Relaxed surfaces of Hf9TaTlO21 (P-1)

Miller indices refer to the conventional cell with roughly a = 5.1 Å, b = 5.2 Å, c = 30.1 Å, alpha = 84.3°, beta = 87.2°, gamma = 89.7°. A slab's termination, or an adsorbate's site, needn't be the most stable one. Unless it was free, the lattice is the bulk crystal's, which may come from another functional.

A (111) slab (54 Hf, 126 O, 6 Ta and 6 Tl atoms), relaxed in r2SCAN:
192
Lattice="7.2248 0 0 -2.3827 29.5106 0 0 0 26.1656" pbc="T T F"
O 2.418 16.79 7.03
O 5.783 17.253 7.144
Hf 0.655 17.889 7.603
O -0.063 19.659 7.622
O 2.201 7.942 7.795
O 1.834 5.388 7.922
Ta 4.026 17.452 7.883
O 5.562 7.438 8.024
O 2.707 19.018 8.005
O 1.541 2.529 8.222
O 4.853 4.823 8.198
Hf 0.416 6.94 8.17
O 1.177 0.021 8.393
Hf 3.637 6.387 8.38
O 4.947 1.984 8.527
O 1.735 28.931 8.603
Hf 6.976 1.563 8.657
O -1.461 26.694 8.693
Hf 3.016 1.079 8.817
O -1.865 24.188 8.842
Tl 2.465 13.98 8.949
O 1.007 23.54 9.046
O 1.929 26.125 9.016
Tl -0.951 14.717 9.136
Hf 3.967 25.746 9.1
O 0.263 8.656 9.192
O 5.104 21.274 9.167
O 4.045 16.242 9.277
Hf -0.002 25.252 9.278
Hf 2.167 9.498 9.373
O 1.311 11.25 9.369
O 4.588 13.012 9.358
O 4.788 18.68 9.355
O 4.153 10.335 9.48
O 0.382 17.855 9.503
Hf -0.591 19.974 9.523
Hf 3.292 20.321 9.486
Hf 1.533 4.135 9.635
O 6.88 3.313 9.663
Hf 5.515 8.788 9.666
Hf 4.883 3.732 9.846
O 1.291 20.727 9.8
O 0.358 5.993 9.864
O 3.681 7.813 9.895
O 3.296 5.309 10.145
O 3.866 27.524 10.082
Hf -1.472 28.326 10.09
O 3.073 2.689 10.238
O 6.949 0.639 10.348
Hf 1.874 27.938 10.285
O 3.211 22.241 10.434
Hf 5.081 22.988 10.525
O 2.687 0.084 10.592
O 0.071 26.921 10.71
Ta 4.704 11.83 10.775
Hf 1.244 22.622 10.76
O 3.952 24.874 10.81
O 6.147 10.244 11.021
O -0.78 12.748 11.114
O 2.271 16.891 11.097
Hf 4.26 17.516 11.132
O -0.33 24.325 11.063
O -1.226 16.418 11.227
O -0.613 21.663 11.188
O 5.83 7.633 11.326
O 1.825 9.601 11.32
O 2.924 12.241 11.303
O 3.384 19.449 11.262
Hf 0.9 11.581 11.37
O 5.453 5.011 11.509
Ta 0.486 17.366 11.549
O -0.815 18.995 11.456
O 1.135 4.367 11.707
O 5.216 2.346 11.793
Hf 3.942 6.622 11.753
Hf 0.1 6.209 11.941
O 2.446 29.221 11.959
O 1.969 6.945 12.081
Hf 3.352 1.376 12.168
O -1.86 28.581 12.176
O 2.206 26.57 12.258
Hf 6.699 0.936 12.386
O 1.819 23.938 12.423
O 1.344 1.71 12.463
O 4.694 23.288 12.596
Hf 0.343 25.601 12.616
O 1.624 21.27 12.739
O 3.934 8.491 12.776
Hf 3.685 25.166 12.826
Hf 5.763 9.356 12.922
Tl 2.758 14.718 12.938
O 1.15 18.679 12.937
O -1.663 25.92 12.948
O 4.82 11.266 12.982
Hf -0.283 20.368 12.953
O 1.061 12.895 13.074
O 0.572 16.227 13.092
O 3.296 3.201 13.218
Hf 1.916 8.754 13.212
O 0.483 10.442 13.229
Tl -1.125 14.403 13.227
O 4.038 17.856 13.184
Hf 3.095 19.766 13.244
Hf 5.173 3.955 13.34
O 0.009 7.852 13.427
O 4.924 20.631 13.389
Hf 1.29 3.52 13.549
O 4.164 5.834 13.57
O -0.186 5.184 13.742
O 0.289 27.411 13.702
Hf 2.159 28.186 13.78
O 6.652 2.552 13.908
O 3.493 0.541 13.99
Hf -1.719 27.745 13.998
O -0.336 22.176 14.085
Hf 1.533 22.913 14.225
O 4.029 29.411 14.207
Hf 4.916 22.499 14.412
O 3.642 26.775 14.372
O 0.498 24.754 14.459
Ta 1.147 11.756 14.617
O 2.448 10.127 14.709
O 3.405 24.11 14.657
Hf 0.733 17.54 14.796
O -0.192 19.521 14.846
O 3.028 21.488 14.839
O 5.473 9.673 14.903
O 2.859 12.704 14.939
O -1.291 16.88 14.862
O 2.246 7.459 14.977
Hf 4.597 11.605 15.034
O 1.963 4.796 15.102
O -0.638 12.231 15.069
O 2.413 16.374 15.051
O 2.711 18.878 15.145
O 4.906 4.248 15.356
Hf 0.389 6.5 15.406
Ta 4.154 17.292 15.39
O 1.563 2.2 15.456
Hf 3.777 6.133 15.641
O -1.054 29.037 15.574
O 5.647 6.88 15.732
O 1.908 28.483 15.818
Hf 6.984 1.184 15.881
O -1.44 26.432 15.927
O -1.663 23.813 16.021
Hf 3.105 0.796 16.076
O 4.992 1.598 16.084
O 5.177 21.308 16.27
O 1.275 23.128 16.301
Hf 3.974 25.39 16.319
O 0.342 8.395 16.366
Hf 3.343 20.333 16.5
Hf 0.1 24.986 16.531
O 1.978 25.809 16.502
Hf 2.224 9.147 16.643
Hf 5.566 8.8 16.68
O 1.251 11.266 16.662
O 4.705 18.787 16.685
O 4.07 10.442 16.81
O 4.269 16.11 16.808
O 0.322 17.872 16.796
Hf -0.534 19.624 16.793
Hf 1.635 3.869 16.888
O 4.813 12.879 16.888
O 3.753 7.848 16.999
Tl 2.584 14.405 17.03
O 1.37 20.466 16.973
O 6.929 2.996 17.15
Hf 4.891 3.375 17.066
O 0.626 5.581 17.12
Tl -0.832 15.142 17.217
O 3.498 4.934 17.324
Hf -1.383 28.043 17.349
O 3.094 2.428 17.472
Hf 1.882 27.559 17.508
O 7.123 0.19 17.563
O 3.911 27.138 17.638
Hf 5.221 22.734 17.786
O 0.456 29.101 17.773
O 0.093 26.593 17.943
Hf 1.217 22.182 17.996
O 4.005 24.299 17.968
O 3.295 21.683 18.141
O 6.151 10.103 18.161
O -0.201 23.734 18.243
Ta 4.832 11.67 18.282
O -0.568 21.18 18.371
O 1.696 9.463 18.544
Hf 0.978 11.232 18.563
O 3.075 11.869 19.022
O -0.785 12.332 19.136
